Relaxed structures from a DFT study of a free-standing (110) film of 8 cation layers cut from monoclinic (P21/c) ZrO2; with 1 × (O replaced by 2 F) on each face per 39 Å² cell

They can include metastable forms, forms that only their symmetry keeps from distorting, and reference structures, such as a clean host or a free molecule. Many lattices were held, and may come from another functional. Learned potentials proposed many of the starting structures, and made any amorphous part.

A film (4 F, 30 O and 16 Zr atoms), relaxed in r2SCAN+rVV10:
50
Lattice="5.2913 0 0 -0.8144 7.2829 0 0 0 30.4" pbc="T T F"
F 4.379 4.185 7.018
O 3.337 2.016 8.726
O 0.579 1.95 8.761
Zr 4.679 3.686 8.847
F 2.067 6.477 8.763
Zr 4.612 0.413 9.221
O -0.608 5.839 9.268
O 1.147 4.094 9.985
Zr 2.027 2.242 10.302
Zr 1.06 6.026 10.605
O 3.73 3.519 10.7
O 3.338 0.45 10.882
O 0.694 0.538 10.857
O -0.253 5.527 12.28
O 2.369 5.589 12.266
O 1.948 2.677 12.388
Zr 4.614 0.019 12.566
Zr 3.714 3.845 12.703
O 4.586 2.013 13.047
O 1.109 0.291 13.722
Zr 1.147 5.73 14.043
Zr 1.093 2.298 14.216
O -0.146 4.076 14.441
O 2.945 6.906 14.365
O 2.498 4.013 14.513
O 2.378 1.837 15.891
O 5.022 1.775 15.964
O 1.118 6.227 16.04
Zr 3.782 3.552 16.189
Zr 3.73 0.121 16.362
O 3.767 5.558 16.683
O 0.29 3.836 17.358
Zr 1.162 2.005 17.701
Zr 0.263 5.83 17.838
O 2.928 3.172 18.016
O 2.508 0.261 18.139
O 5.13 0.322 18.125
O 4.181 5.311 19.548
O 1.537 5.399 19.522
O 1.146 2.33 19.705
Zr 3.001 7.106 19.8
Zr 2.85 3.607 20.102
O 3.729 1.755 20.42
O 0.192 0.01 21.136
Zr 0.264 5.436 21.183
Zr 0.2 2.163 21.557
O 4.299 3.898 21.645
F 1.994 6.655 21.642
O 1.541 3.834 21.678
F 0.525 1.664 23.382
